Relaxed point defects in Li5Au6Al (P2/m)

Each is one defect in a periodic cell, named by the atoms that it adds and removes. Nearby atoms may have rearranged, and its site needn't be the most stable one. Unless it was free, the lattice is the bulk crystal's, which may come from another functional.

One interstitial H atom (Al2Au12HLi10), relaxed in r2SCAN with the lattice free:
25
Lattice="-2.4804 0 -6.8254 6.7142 0 -6.7989 -11.3115 -5.7887 6.7857" pbc="T T T"
Au 2.317 -1.445 -9.051
Li 0.001 -0.036 -9.147
Li 4.602 -0.02 -9.106
Au -4.793 -4.37 -6.908
Al -2.488 -2.924 -6.836
Au -0.186 -1.466 -6.83
Li -2.488 -0.036 -6.836
Li 2.109 -0.019 -6.823
Au -7.306 -4.365 -4.651
Au -2.693 -1.487 -4.605
Au 1.901 -1.445 -4.594
Li -4.976 -2.917 -4.543
Li -0.38 -2.909 -4.499
Li -0.384 -0.02 -4.539
Li 4.217 -0.036 -4.498
H -5.845 -4.371 -3.436
Li -6.715 -2.917 -2.329
Li -2.116 -2.909 -2.347
Au -9.013 -4.373 -2.244
Au -4.385 -4.365 -2.221
Au 0.197 -1.487 -2.241
Au -6.898 -4.37 0.035
Al -4.605 -2.904 -0.024
Au -2.31 -1.466 -0.016
Au -9.392 -4.373 2.17
